Relaxed point defects in MnFeCo2 (P4/mmm)

Each is one defect in a periodic cell, named by the atoms that it adds and removes. Nearby atoms may have rearranged, and its site needn't be the most stable one. Unless it was free, the lattice is the bulk crystal's, which may come from another functional.

Cu in place of one Mn atom (Co32CuFe16Mn15, net moment 144.2 μB), relaxed in r2SCAN:
64
Lattice="0 8.0458 -5.6765 8.0458 0 -5.6765 0 -8.0458 -5.6765" pbc="T T T"
Co 1.992 0 -12.756
Co 6.034 0 -12.774
Fe 6.034 -2.012 -11.353
Mn 4.023 0 -11.353
Fe 6.034 2.012 -11.353
Co 6.035 -4.024 -9.934
Co 4.021 -2.011 -9.934
Co 1.992 0 -9.95
Co 6.034 0 -9.932
Co 4.021 2.011 -9.934
Co 6.035 4.024 -9.934
Fe 6.035 -6.035 -8.515
Mn 4.023 -4.023 -8.515
Fe 2.011 -2.011 -8.515
Fe 6.035 -2.011 -8.514
Mn 0 0 -8.505
Mn 4.023 0 -8.515
Fe 2.011 2.011 -8.515
Fe 6.035 2.011 -8.514
Mn 4.023 4.023 -8.515
Fe 6.035 6.035 -8.515
Co 0 -6.054 -7.08
Co 4.021 -6.035 -7.096
Co 2.011 -4.024 -7.096
Co 6.035 -4.021 -7.096
Co 0 -2.012 -7.097
Co 4.024 -2.011 -7.096
Co 2.012 0 -7.097
Co 6.054 0 -7.08
Co 0 2.012 -7.097
Co 4.024 2.011 -7.096
Co 2.011 4.024 -7.096
Co 6.035 4.021 -7.096
Co 4.021 6.035 -7.096
Co 0 6.054 -7.08
Fe 2.017 -6.029 -5.677
Mn 0 -4.022 -5.677
Mn 4.023 -4.023 -5.677
Fe 2.012 -2.012 -5.677
Fe 6.029 -2.017 -5.677
Mn 0 0 -5.677
Mn 4.022 0 -5.677
Fe 2.012 2.012 -5.677
Fe 6.029 2.017 -5.677
Mn 0 4.022 -5.677
Mn 4.023 4.023 -5.677
Fe 2.017 6.029 -5.677
Co 0 -6.054 -4.273
Co 2.011 -4.024 -4.257
Co 0 -2.012 -4.256
Co 4.024 -2.011 -4.257
Co 2.012 0 -4.256
Co 6.054 0 -4.273
Co 0 2.012 -4.256
Co 4.024 2.011 -4.257
Co 2.011 4.024 -4.257
Co 0 6.054 -4.273
Mn 0 -4.023 -2.838
Fe 2.011 -2.011 -2.838
Mn 0 0 -2.848
Mn 4.023 0 -2.838
Fe 2.011 2.011 -2.838
Mn 0 4.023 -2.838
Cu 0 0 0

Cu in place of one Fe atom (Co32CuFe15Mn16, net moment 143.1 μB), relaxed in r2SCAN:
64
Lattice="0 8.0458 -5.6765 8.0458 0 -5.6765 0 -8.0458 -5.6765" pbc="T T T"
Mn 8.045 -0.001 -14.189
Mn 8.045 4.024 -14.189
Co 6.034 0 -12.771
Fe 6.034 -2.011 -11.353
Mn 4.022 0.001 -11.353
Fe 6.035 2.011 -11.353
Co 6.035 -4.023 -9.935
Co 4.023 -2.011 -9.935
Co 2.011 0.001 -9.931
Co 6.034 0 -9.935
Co 0.001 2.011 -9.931
Co 4.022 2.011 -9.931
Co 2.011 4.022 -9.931
Co 6.034 4.023 -9.935
Fe 2.011 -6.034 -8.511
Fe 6.034 -6.034 -8.515
Mn 4.024 -4.022 -8.517
Fe 2.011 -2.011 -8.515
Fe 6.034 -2.011 -8.515
Mn 4.024 -0.001 -8.512
Mn 8.045 -0.001 -8.517
Fe 2.011 2.011 -8.519
Fe 6.034 2.011 -8.515
Mn 4.024 4.024 -8.512
Mn 8.045 4.024 -8.517
Fe 6.034 6.034 -8.515
Co 4.022 -6.034 -7.098
Co 2.011 -4.024 -7.098
Co 6.034 -4.023 -7.095
Co 0 -2.012 -7.095
Co 4.023 -2.012 -7.095
Co 2.011 0 -7.095
Co 6.035 0 -7.095
Co 0 2.011 -7.095
Co 4.022 2.011 -7.095
Co 2.011 4.022 -7.095
Co 6.035 4.023 -7.095
Co 4.023 6.035 -7.095
Mn 0.001 -8.045 -5.677
Cu 2.011 -6.034 -5.677
Mn 0.001 -4.024 -5.677
Mn 4.022 -4.024 -5.677
Fe 2.011 -2.011 -5.677
Fe 6.034 -2.011 -5.677
Mn 0 0 -5.677
Mn 4.023 0 -5.677
Fe 2.011 2.011 -5.677
Fe 6.034 2.011 -5.677
Mn 0 4.023 -5.677
Mn 4.023 4.023 -5.677
Fe 2.011 6.034 -5.677
Co 0 -2.012 -4.258
Co 4.023 -2.012 -4.258
Co 2.011 0 -4.258
Co 6.035 0 -4.258
Co 0 2.011 -4.258
Co 4.022 2.011 -4.258
Co 2.011 4.022 -4.258
Co 0 6.035 -4.258
Fe 2.011 -2.011 -2.838
Mn 4.024 -0.001 -2.841
Co 0 -2.011 -1.418
Co 2.011 0.001 -1.422
Co 0.001 2.011 -1.422

Cu in place of one Co atom (Co31CuFe16Mn16, net moment 146 μB), relaxed in r2SCAN:
64
Lattice="0 8.0458 -5.6765 8.0458 0 -5.6765 0 -8.0458 -5.6765" pbc="T T T"
Fe 5.986 2.011 -14.155
Co 6.032 0 -12.77
Fe 2.013 -2.01 -11.351
Fe 6.032 -2.013 -11.351
Mn 4.023 -4.017 -11.349
Mn 4.023 -0.006 -11.349
Fe 6.04 2.011 -11.349
Co 6.044 -8.029 -9.934
Co 6.044 -4.04 -9.934
Co 4.023 -2.011 -9.934
Co 2.001 0.017 -9.934
Co 6.035 0 -9.934
Co 4.025 2.011 -9.934
Co 2.001 4.006 -9.934
Co 6.035 4.023 -9.934
Mn 4.023 -4.017 -8.519
Fe 2.013 -2.01 -8.517
Fe 6.032 -2.013 -8.517
Mn 0 -0.035 -8.489
Mn 4.023 -0.006 -8.519
Fe 2.06 2.011 -8.479
Fe 6.04 2.011 -8.519
Mn 4.023 4.028 -8.519
Fe 6.032 6.035 -8.517
Co 0 -6.034 -7.079
Co 4.023 -6.034 -7.096
Co 2.014 -4.023 -7.097
Co 6.032 -4.023 -7.094
Co 0 -2.011 -7.096
Co 4.023 -2.011 -7.096
Co 2.014 0 -7.094
Co 6.032 0 -7.097
Co 0 2.011 -7.113
Co 4.023 2.011 -7.096
Co 2.014 4.023 -7.094
Co 6.032 4.023 -7.097
Co 4.023 6.034 -7.096
Fe 2.06 -6.034 -5.713
Mn 0 -3.988 -5.702
Mn 4.023 -4.017 -5.672
Fe 2.013 -2.013 -5.675
Fe 6.032 -2.01 -5.675
Mn 0 0.002 -5.675
Mn 4.023 -0.006 -5.672
Fe 2.005 2.011 -5.672
Fe 5.986 2.011 -5.713
Mn 0 4.021 -5.675
Cu 0 -6.034 -4.257
Co 0 -2.01 -4.257
Co 4.023 -2.011 -4.257
Co 2.011 0 -4.257
Co 0 2.011 -4.257
Co 4.02 2.011 -4.257
Co 2.011 4.023 -4.257
Co 0 6.033 -4.257
Mn 0 -3.988 -2.813
Fe 2.013 -2.013 -2.84
Mn 0 0.002 -2.84
Mn 4.023 -0.006 -2.842
Fe 2.005 2.011 -2.843
Mn 0 4.021 -2.84
Co 0 -2.011 -1.419
Co 2.014 0 -1.421
Mn 0 -0.035 -0.026

Mg in place of one Mn atom (Co32Fe16MgMn15, net moment 139.8 μB), relaxed in r2SCAN:
64
Lattice="0 8.0458 -5.6765 8.0458 0 -5.6765 0 -8.0458 -5.6765" pbc="T T T"
Co 6 0.002 -15.582
Fe 6.038 -2.009 -14.189
Mn 4.027 0.002 -14.19
Fe 6.038 2.014 -14.189
Co 6.037 -4.02 -12.77
Co 4.027 -2.011 -12.77
Co 2.054 0.002 -12.797
Co 6.039 0.002 -12.769
Co 4.027 2.015 -12.77
Co 6.037 4.025 -12.77
Fe 6.043 -6.037 -11.352
Mn 4.027 -4.021 -11.352
Fe 2.011 -2.005 -11.352
Fe 6.038 -2.01 -11.352
Mg 0.004 0.002 -11.352
Mn 4.028 0.002 -11.352
Fe 2.011 2.009 -11.352
Fe 6.038 2.014 -11.352
Mn 4.027 4.025 -11.352
Fe 6.043 6.041 -11.352
Co 4.026 -6.03 -9.933
Co 2.017 -4.021 -9.933
Co 6.037 -4.02 -9.933
Co 0.004 -2.048 -9.906
Co 4.027 -2.011 -9.933
Co 2.054 0.002 -9.906
Co 6.039 0.002 -9.934
Co 4.027 2.015 -9.933
Co 0.004 2.052 -9.906
Co 2.017 4.026 -9.933
Co 6.037 4.025 -9.933
Co 4.026 6.035 -9.933
Fe 2.016 -6.032 -8.514
Mn 0.004 -4.021 -8.513
Mn 4.027 -4.021 -8.513
Fe 2.015 -2.009 -8.513
Fe 6.038 -2.009 -8.514
Mn 0.004 0.002 -8.515
Mn 4.027 0.002 -8.514
Fe 2.015 2.014 -8.513
Fe 6.038 2.014 -8.514
Mn 0.004 4.025 -8.513
Mn 4.027 4.025 -8.513
Fe 2.016 6.036 -8.514
Co 0.004 -5.994 -7.121
Co 2.017 -4.02 -7.093
Co 0.004 -2.009 -7.093
Co 4.026 -2.011 -7.093
Co 2.015 0.002 -7.093
Co 6 0.002 -7.121
Co 0.004 2.013 -7.093
Co 4.026 2.015 -7.093
Co 2.017 4.025 -7.093
Co 0.004 5.998 -7.121
Mn 0.004 -4.019 -5.675
Fe 2.016 -2.01 -5.675
Mn 0.004 0.002 -5.675
Mn 4.025 0.002 -5.675
Fe 2.016 2.014 -5.675
Mn 0.004 4.023 -5.675
Co 0.004 -2.009 -4.258
Co 2.015 0.002 -4.257
Co 0.004 2.013 -4.257
Mn 0.004 0.002 -2.835

Mg in place of one Fe atom (Co32Fe15MgMn16, net moment 139.1 μB), relaxed in r2SCAN:
64
Lattice="0 8.0458 -5.6765 8.0458 0 -5.6765 0 -8.0458 -5.6765" pbc="T T T"
Co 7.988 2.011 -15.568
Mn 8.044 -0.001 -14.188
Co 6.034 -4.019 -12.77
Co 4.027 -2.012 -12.77
Co 8.042 -2.011 -12.77
Co 6.035 -0.004 -12.77
Fe 6.034 -2.011 -11.353
Mn 4.013 0.01 -11.353
Fe 6.036 2.011 -11.353
Co 6.034 -4.019 -9.936
Co 4.027 -2.012 -9.936
Co 8.042 -2.011 -9.936
Co 2.011 -0.058 -9.891
Co 6.035 -0.004 -9.936
Co 4.081 2.011 -9.891
Co 6.035 4.027 -9.936
Co 2.011 4.081 -9.891
Co 8.042 6.034 -9.936
Fe 2.011 -6.034 -8.496
Fe 6.034 -6.034 -8.515
Mn 4.024 -4.022 -8.518
Mn 8.044 -4.022 -8.512
Fe 2.011 -2.011 -8.515
Fe 6.034 -2.011 -8.515
Mn 4.024 -0.001 -8.512
Mn 8.044 -0.001 -8.518
Fe 2.011 2.011 -8.533
Fe 6.034 2.011 -8.515
Mn 4.024 4.024 -8.512
Mn 8.044 4.024 -8.518
Fe 6.034 6.034 -8.515
Co 4.081 -6.034 -7.138
Co 2.011 -3.965 -7.138
Co 6.035 -4.019 -7.094
Co 4.027 -2.011 -7.094
Co 8.042 -2.012 -7.094
Co 2.011 0.002 -7.092
Co 6.034 -0.004 -7.094
Co 0.002 2.011 -7.092
Co 4.02 2.011 -7.092
Co 7.988 2.011 -7.138
Co 2.011 4.02 -7.092
Mn 0.01 -8.036 -5.677
Mg 2.011 -6.034 -5.677
Mn 0.01 -4.033 -5.677
Mn 4.013 -4.033 -5.677
Fe 2.011 -2.01 -5.677
Fe 6.034 -2.011 -5.677
Mn 0 0 -5.677
Mn 4.023 0 -5.677
Fe 2.011 2.011 -5.677
Fe 6.033 2.011 -5.677
Mn 0 4.023 -5.677
Mn 4.023 4.023 -5.677
Fe 2.011 6.033 -5.677
Co 4.027 -2.011 -4.259
Co 2.011 0.002 -4.261
Co 6.034 -0.004 -4.259
Co 0.002 2.011 -4.261
Co 4.02 2.011 -4.261
Co 2.011 4.02 -4.261
Fe 2.011 -2.011 -2.838
Mn 4.024 -0.001 -2.841
Co 2.011 -0.058 -1.462

Mg in place of one Co atom (Co31Fe16MgMn16, net moment 143.2 μB), relaxed in r2SCAN:
64
Lattice="0 8.0458 -5.6765 8.0458 0 -5.6765 0 -8.0458 -5.6765" pbc="T T T"
Co 6.03 -0.004 -12.766
Mn 4.021 -4.019 -11.351
Fe 2.016 -2.012 -11.351
Fe 6.03 -2.011 -11.351
Mn 4.025 -0.004 -11.351
Fe 2.063 2.011 -11.387
Fe 6.037 2.011 -11.348
Co 6.035 -8.035 -9.934
Co 6.035 -4.033 -9.934
Co 4.023 -2.011 -9.934
Co 2.01 0.01 -9.934
Co 6.035 -0.001 -9.934
Co 4.035 2.011 -9.934
Co 2.01 4.012 -9.934
Co 6.035 4.024 -9.934
Fe 5.983 -6.034 -8.481
Mn 4.021 -4.019 -8.517
Fe 2.016 -2.012 -8.517
Fe 6.03 -2.011 -8.517
Mn 0 -0.048 -8.477
Mn 4.025 -0.004 -8.517
Fe 2.063 2.011 -8.481
Fe 6.037 2.011 -8.52
Mn 4.025 4.027 -8.517
Mn 0 4.071 -8.477
Fe 6.03 6.034 -8.517
Co 0 -6.034 -7.09
Co 4.023 -6.034 -7.096
Co 2.016 -4.019 -7.102
Co 6.03 -4.019 -7.089
Co 0 -2.011 -7.096
Co 4.023 -2.011 -7.096
Co 2.016 -0.004 -7.089
Co 6.03 -0.004 -7.102
Co 0 2.011 -7.101
Co 4.023 2.011 -7.096
Co 2.016 4.027 -7.089
Co 6.03 4.027 -7.102
Co 4.023 6.034 -7.096
Mn 0 -3.975 -5.715
Mn 4.025 -4.019 -5.675
Fe 2.016 -2.011 -5.675
Fe 6.03 -2.012 -5.675
Mn 0 0.002 -5.672
Mn 4.021 -0.004 -5.675
Fe 2.009 2.011 -5.671
Fe 5.983 2.011 -5.71
Mn 0 4.021 -5.672
Mg 0 -6.034 -4.257
Co 0 -2.009 -4.257
Co 4.023 -2.011 -4.257
Co 2.011 -0.001 -4.257
Co 0 2.011 -4.257
Co 4.01 2.011 -4.257
Co 2.011 4.024 -4.257
Co 0 6.031 -4.257
Fe 2.016 -2.011 -2.84
Mn 0 0.002 -2.842
Mn 4.021 -0.004 -2.84
Fe 2.009 2.011 -2.843
Mn 0 4.021 -2.842
Co 0 -2.011 -1.419
Co 2.016 -0.004 -1.425
Mn 0 -0.048 -0.038

Mo in place of one Mn atom (Co32Fe16Mn15Mo, net moment 143.1 μB), relaxed in r2SCAN:
64
Lattice="0 8.0458 -5.6765 8.0458 0 -5.6765 0 -8.0458 -5.6765" pbc="T T T"
Co 6.036 0 -12.773
Fe 6.035 -2.011 -11.353
Mn 4.031 0 -11.353
Fe 6.035 2.011 -11.353
Co 6.034 -4.023 -9.934
Co 4.023 -2.011 -9.934
Co 2.012 0 -9.933
Co 6.036 0 -9.933
Co 4.023 2.011 -9.934
Co 6.034 4.023 -9.934
Fe 6.03 -6.03 -8.507
Mn 4.023 -4.023 -8.515
Fe 2.016 -2.016 -8.507
Fe 6.03 -2.016 -8.522
Mn 0 0 -8.489
Mn 4.023 0 -8.515
Fe 2.016 2.016 -8.507
Fe 6.03 2.016 -8.522
Mn 4.023 4.023 -8.515
Fe 6.03 6.03 -8.507
Co 4.023 -6.034 -7.096
Co 2.011 -4.023 -7.096
Co 6.034 -4.023 -7.096
Co 0 -2.01 -7.097
Co 4.023 -2.011 -7.096
Co 2.01 0 -7.097
Co 6.034 0 -7.096
Co 0 2.01 -7.097
Co 4.023 2.011 -7.096
Co 2.011 4.023 -7.096
Co 6.034 4.023 -7.096
Co 4.023 6.034 -7.096
Fe 2.038 -6.008 -5.677
Mn 0 -4.015 -5.677
Mn 4.023 -4.023 -5.677
Fe 2.011 -2.011 -5.677
Fe 6.008 -2.038 -5.677
Mn 0 0 -5.677
Mn 4.015 0 -5.677
Fe 2.011 2.011 -5.677
Fe 6.008 2.038 -5.677
Mn 0 4.015 -5.677
Mn 4.023 4.023 -5.677
Fe 2.038 6.008 -5.677
Co 0 -6.034 -4.257
Co 2.011 -4.023 -4.257
Co 0 -2.01 -4.256
Co 4.023 -2.011 -4.257
Co 2.01 0 -4.256
Co 6.034 0 -4.257
Co 0 2.01 -4.256
Co 4.023 2.011 -4.257
Co 2.011 4.023 -4.257
Co 0 6.034 -4.257
Mn 0 0 -2.864
Mn 0 -4.023 -2.838
Fe 2.016 -2.016 -2.846
Mn 4.023 0 -2.838
Fe 2.016 2.016 -2.846
Mn 0 4.023 -2.838
Co 0 -2.012 -1.42
Co 2.012 0 -1.42
Co 0 2.012 -1.42
Mo 0 0 0

Mo in place of one Fe atom (Co32Fe15Mn16Mo, net moment 142.2 μB), relaxed in r2SCAN:
64
Lattice="0 8.0458 -5.6765 8.0458 0 -5.6765 0 -8.0458 -5.6765" pbc="T T T"
Co 8.032 2.011 -15.597
Mn 8.041 -0.005 -14.183
Co 6.037 -4.024 -12.771
Co 4.022 -2.009 -12.771
Co 6.032 0.001 -12.771
Mn 4.025 -4.021 -11.353
Mn 8.034 -4.011 -11.353
Fe 6.034 -2.011 -11.353
Mn 4.035 -0.012 -11.353
Mn 8.044 -0.002 -11.353
Fe 6.043 2.011 -11.353
Mn 8.044 4.025 -11.353
Co 6.037 -4.024 -9.935
Co 4.022 -2.009 -9.935
Co 2.011 -0.014 -9.92
Co 6.032 0.001 -9.935
Co 4.037 2.011 -9.92
Co 2.011 4.037 -9.92
Co 6.032 4.022 -9.935
Fe 6.034 -6.034 -8.515
Mn 4.028 -4.018 -8.523
Mn 8.041 -4.018 -8.507
Fe 2.011 -2.011 -8.515
Fe 6.034 -2.011 -8.515
Mn 4.028 -0.005 -8.507
Mn 8.041 -0.005 -8.523
Fe 2.011 2.011 -8.478
Fe 6.034 2.011 -8.515
Mn 4.028 4.028 -8.507
Mn 8.041 4.028 -8.523
Fe 6.034 6.034 -8.515
Co 4.037 -6.034 -7.109
Co 2.011 -4.009 -7.109
Co 6.032 -4.024 -7.095
Co 0.001 -2.014 -7.095
Co 4.022 -2.014 -7.095
Co 2.011 -0.001 -7.094
Co 6.037 0.001 -7.095
Co -0.001 2.011 -7.094
Co 4.023 2.011 -7.094
Co 8.032 2.011 -7.109
Co 2.011 4.023 -7.094
Mo 2.011 -6.034 -5.677
Mn 4.035 -4.011 -5.677
Fe 2.011 -2.002 -5.677
Fe 6.034 -2.011 -5.677
Mn 4.025 -0.002 -5.677
Mn 8.034 -0.012 -5.677
Fe 2.011 2.011 -5.677
Fe 6.025 2.011 -5.677
Fe 2.011 6.025 -5.677
Co 0.001 -2.014 -4.258
Co 4.022 -2.014 -4.258
Co 2.011 -0.001 -4.259
Co 6.037 0.001 -4.258
Co -0.001 2.011 -4.259
Co 4.023 2.011 -4.259
Co 2.011 4.023 -4.259
Co 0.001 6.037 -4.258
Fe 2.011 2.011 -2.875
Fe 2.011 -2.011 -2.838
Mn 4.028 -0.005 -2.846
Co 0.001 -2.009 -1.418
Co 2.011 -0.014 -1.433

Mo in place of one Co atom (Co31Fe16Mn16Mo, net moment 141.3 μB), relaxed in r2SCAN:
64
Lattice="0 8.0458 -5.6765 8.0458 0 -5.6765 0 -8.0458 -5.6765" pbc="T T T"
Fe 6.037 -2.008 -14.191
Co 6.037 -4.018 -12.774
Co 4.027 -2.009 -12.771
Co 2.017 0 -12.774
Co 6.037 0 -12.767
Co 4.027 2.014 -12.771
Co 6.037 4.027 -12.767
Fe 2.017 -2.008 -11.35
Fe 6.037 -2.011 -11.35
Fe 2.072 2.014 -11.389
Fe 6.037 6.038 -11.35
Mn 4.025 -4.016 -11.35
Mn 4.029 -0.003 -11.35
Fe 6.042 2.014 -11.346
Mn 4.029 4.03 -11.35
Co 4.021 -6.032 -9.932
Co 2.014 -4.019 -9.932
Co 6.029 -4.017 -9.932
Co 0.004 -2.005 -9.932
Co 4.027 -2.009 -9.932
Co 2.024 -0.002 -9.932
Co 6.039 0.001 -9.932
Mo 0.004 2.014 -9.933
Co 4.033 2.014 -9.932
Co 2.025 4.029 -9.933
Co 6.039 4.027 -9.932
Co 4.027 6.037 -9.933
Fe 5.981 -6.032 -8.476
Mn 0.004 -4.02 -8.517
Mn 4.025 -4.016 -8.515
Fe 2.017 -2.008 -8.515
Fe 6.037 -2.011 -8.515
Mn 0.004 -0.02 -8.488
Mn 4.029 -0.003 -8.515
Fe 2.072 2.014 -8.476
Fe 6.042 2.014 -8.519
Mn 0.004 4.047 -8.488
Mn 4.029 4.03 -8.515
Fe 2.017 6.035 -8.515
Mn 4.025 8.043 -8.515
Co 2.017 -4.018 -7.098
Co 0.004 -2.009 -7.094
Co 4.027 -2.009 -7.094
Co 2.017 0 -7.091
Co 6.037 0 -7.098
Co 0.004 2.014 -7.079
Co 4.027 2.014 -7.094
Co 2.017 4.027 -7.09
Co 0.004 6.037 -7.094
Mn 0.004 -3.999 -5.701
Fe 2.017 -2.01 -5.674
Mn 0.004 0.001 -5.671
Mn 4.025 -0.003 -5.673
Fe 2.011 2.014 -5.67
Fe 5.982 2.014 -5.712
Mn 0.004 4.026 -5.671
Co 0.004 -2.013 -4.256
Co 2.014 0.001 -4.256
Co 6.029 -0.002 -4.256
Co 0.004 2.014 -4.256
Mn 0.004 0.001 -2.841
Fe 2.011 2.014 -2.842
Co 0.004 2.014 -1.433
Mn 0.004 -0.02 -0.024

Ta in place of one Mn atom (Co32Fe16Mn15Ta, net moment 142.2 μB), relaxed in r2SCAN:
64
Lattice="0 8.0458 -5.6765 8.0458 0 -5.6765 0 -8.0458 -5.6765" pbc="T T T"
Co 6.017 0 -15.596
Fe 6.03 -2.016 -14.183
Fe 6.03 2.016 -14.183
Co 6.035 0 -12.772
Fe 6.035 -2.011 -11.353
Mn 4.031 0 -11.353
Fe 6.035 2.011 -11.353
Co 6.034 -4.024 -9.934
Co 0 -2.028 -9.92
Co 4.022 -2.011 -9.934
Co 2.028 0 -9.92
Co 6.035 0 -9.934
Co 0 2.028 -9.92
Co 4.022 2.011 -9.934
Co 6.034 4.024 -9.934
Mn 4.023 -4.023 -8.515
Fe 2.016 -2.016 -8.507
Fe 6.03 -2.016 -8.523
Mn 0 0 -8.486
Mn 4.023 0 -8.515
Fe 2.016 2.016 -8.507
Fe 6.03 2.016 -8.523
Mn 4.023 4.023 -8.515
Co 4.022 -6.034 -7.096
Co 2.011 -4.024 -7.096
Co 6.034 -4.022 -7.096
Co 0 -2.011 -7.095
Co 4.024 -2.011 -7.096
Co 2.011 0 -7.095
Co 6.017 0 -7.11
Co 0 2.011 -7.095
Co 4.024 2.011 -7.096
Co 2.011 4.024 -7.096
Co 6.034 4.022 -7.096
Co 4.022 6.034 -7.096
Fe 2.037 -6.008 -5.677
Mn 0 -4.015 -5.677
Mn 4.023 -4.023 -5.677
Fe 2.011 -2.011 -5.677
Fe 6.008 -2.037 -5.677
Mn 0 0 -5.677
Mn 4.015 0 -5.677
Fe 2.011 2.011 -5.677
Fe 6.008 2.037 -5.677
Mn 0 4.015 -5.677
Mn 4.023 4.023 -5.677
Fe 2.037 6.008 -5.677
Co 2.011 -4.024 -4.257
Co 0 -2.011 -4.258
Co 4.024 -2.011 -4.257
Co 2.011 0 -4.258
Co 0 2.011 -4.258
Co 4.024 2.011 -4.257
Co 2.011 4.024 -4.257
Mn 0 0 -2.867
Mn 0 -4.023 -2.838
Fe 2.016 -2.016 -2.846
Mn 4.023 0 -2.838
Fe 2.016 2.016 -2.846
Mn 0 4.023 -2.838
Co 0 -2.028 -1.433
Co 2.028 0 -1.433
Co 0 2.028 -1.433
Ta 0 0 0

Ta in place of one Fe atom (Co32Fe15Mn16Ta, net moment 141.2 μB), relaxed in r2SCAN:
64
Lattice="0 8.0458 -5.6765 8.0458 0 -5.6765 0 -8.0458 -5.6765" pbc="T T T"
Mn 8.041 -0.005 -14.184
Co 6.035 -4.022 -12.771
Co 4.023 -2.011 -12.771
Co 6.034 -0.001 -12.771
Mn 4.024 -4.021 -11.353
Mn 8.032 -4.009 -11.353
Fe 6.034 -2.011 -11.353
Mn 4.037 -0.014 -11.353
Mn 8.044 -0.001 -11.353
Fe 6.046 2.011 -11.353
Mn 8.044 4.024 -11.353
Co 8.011 -6.034 -9.909
Co 6.035 -4.022 -9.935
Co 4.023 -2.011 -9.935
Co 2.011 -0.035 -9.909
Co 6.034 -0.001 -9.935
Co 4.058 2.011 -9.909
Co 6.034 4.023 -9.935
Fe 6.034 -6.034 -8.515
Mn 4.028 -4.018 -8.522
Mn 8.041 -4.018 -8.508
Fe 2.011 -2.011 -8.515
Fe 6.034 -2.011 -8.515
Mn 4.028 -0.005 -8.508
Mn 8.041 -0.005 -8.522
Fe 2.011 2.011 -8.48
Fe 6.034 2.011 -8.515
Mn 4.028 4.028 -8.508
Mn 8.041 4.028 -8.522
Fe 6.034 6.034 -8.515
Co 4.058 -6.034 -7.121
Co 2.011 -3.988 -7.121
Co 6.034 -4.022 -7.095
Co -0.001 -2.012 -7.095
Co 4.023 -2.012 -7.095
Co 2.011 0.001 -7.094
Co 6.035 -0.001 -7.095
Co 0.001 2.011 -7.094
Co 4.022 2.011 -7.094
Co 8.011 2.011 -7.121
Co 2.011 4.022 -7.094
Ta 2.011 -6.034 -5.677
Mn 4.037 -4.009 -5.677
Fe 2.011 -2 -5.677
Fe 6.034 -2.011 -5.677
Mn 4.024 -0.001 -5.677
Mn 8.032 -0.014 -5.677
Fe 2.011 2.011 -5.677
Fe 6.023 2.011 -5.677
Fe 2.011 6.023 -5.677
Co -0.001 -2.012 -4.258
Co 4.023 -2.012 -4.258
Co 2.011 0.001 -4.259
Co 6.035 -0.001 -4.258
Co 0.001 2.011 -4.259
Co 4.022 2.011 -4.259
Co 2.011 4.022 -4.259
Co -0.001 6.035 -4.258
Co 2.011 -3.988 -4.232
Fe 2.011 2.011 -2.873
Fe 2.011 -2.011 -2.838
Mn 4.028 -0.005 -2.845
Co -0.001 -2.011 -1.418
Co 2.011 -0.035 -1.444

Ta in place of one Co atom (Co31Fe16Mn16Ta, net moment 141.1 μB), relaxed in r2SCAN:
64
Lattice="0 8.0458 -5.6765 8.0458 0 -5.6765 0 -8.0458 -5.6765" pbc="T T T"
Co 4.027 -2.009 -12.771
Co 6.035 -0.003 -12.765
Co 4.027 2.014 -12.771
Co 6.036 4.03 -12.765
Fe 2.019 -2.011 -11.35
Fe 6.035 -2.008 -11.35
Fe 2.078 2.014 -11.393
Fe 6.035 6.035 -11.35
Mn 4.026 -4.017 -11.35
Mn 4.028 -0.002 -11.35
Fe 6.041 2.014 -11.347
Mn 4.028 4.029 -11.35
Co 2.015 -4.02 -9.933
Co 6.03 -4.01 -9.932
Co 0.004 -2.011 -9.932
Co 4.027 -2.009 -9.933
Co 2.024 -0.009 -9.932
Co 6.039 0.001 -9.932
Ta 0.004 2.014 -9.933
Co 4.035 2.014 -9.932
Co 6.039 4.026 -9.932
Co 4.027 6.036 -9.933
Co 6.029 8.037 -9.932
Fe 5.976 -6.032 -8.472
Mn 4.026 -4.016 -8.515
Fe 2.019 -2.011 -8.515
Fe 6.035 -2.008 -8.515
Mn 0.004 -0.043 -8.475
Mn 4.028 -0.002 -8.515
Fe 2.077 2.014 -8.472
Fe 6.041 2.014 -8.517
Mn 4.028 4.029 -8.515
Mn 0.004 4.07 -8.474
Fe 2.019 6.038 -8.515
Fe 6.035 6.035 -8.515
Mn 4.026 8.044 -8.515
Co 2.018 -4.016 -7.1
Co 0.004 -2.009 -7.095
Co 4.027 -2.009 -7.094
Co 2.018 -0.002 -7.088
Co 6.036 -0.003 -7.1
Co 0.004 2.014 -7.078
Co 4.027 2.014 -7.094
Co 2.018 4.03 -7.088
Co 6.036 4.03 -7.1
Co 0.004 6.036 -7.094
Co 2.018 8.043 -7.1
Mn 0.004 -3.975 -5.714
Fe 2.019 -2.008 -5.674
Mn 0.004 0.003 -5.67
Mn 4.026 -0.002 -5.673
Fe 2.012 2.014 -5.671
Fe 5.976 2.014 -5.716
Mn 0.004 4.025 -5.67
Co 2.024 -4.01 -4.256
Co 0.004 -2.007 -4.256
Co 2.015 0.001 -4.256
Co 0.004 2.013 -4.256
Co 4.019 2.014 -4.256
Mn 0.004 0.003 -2.842
Fe 2.012 2.014 -2.841
Mn 0.004 4.025 -2.842
Co 0.004 2.014 -1.433
Mn 0.004 -0.043 -0.037
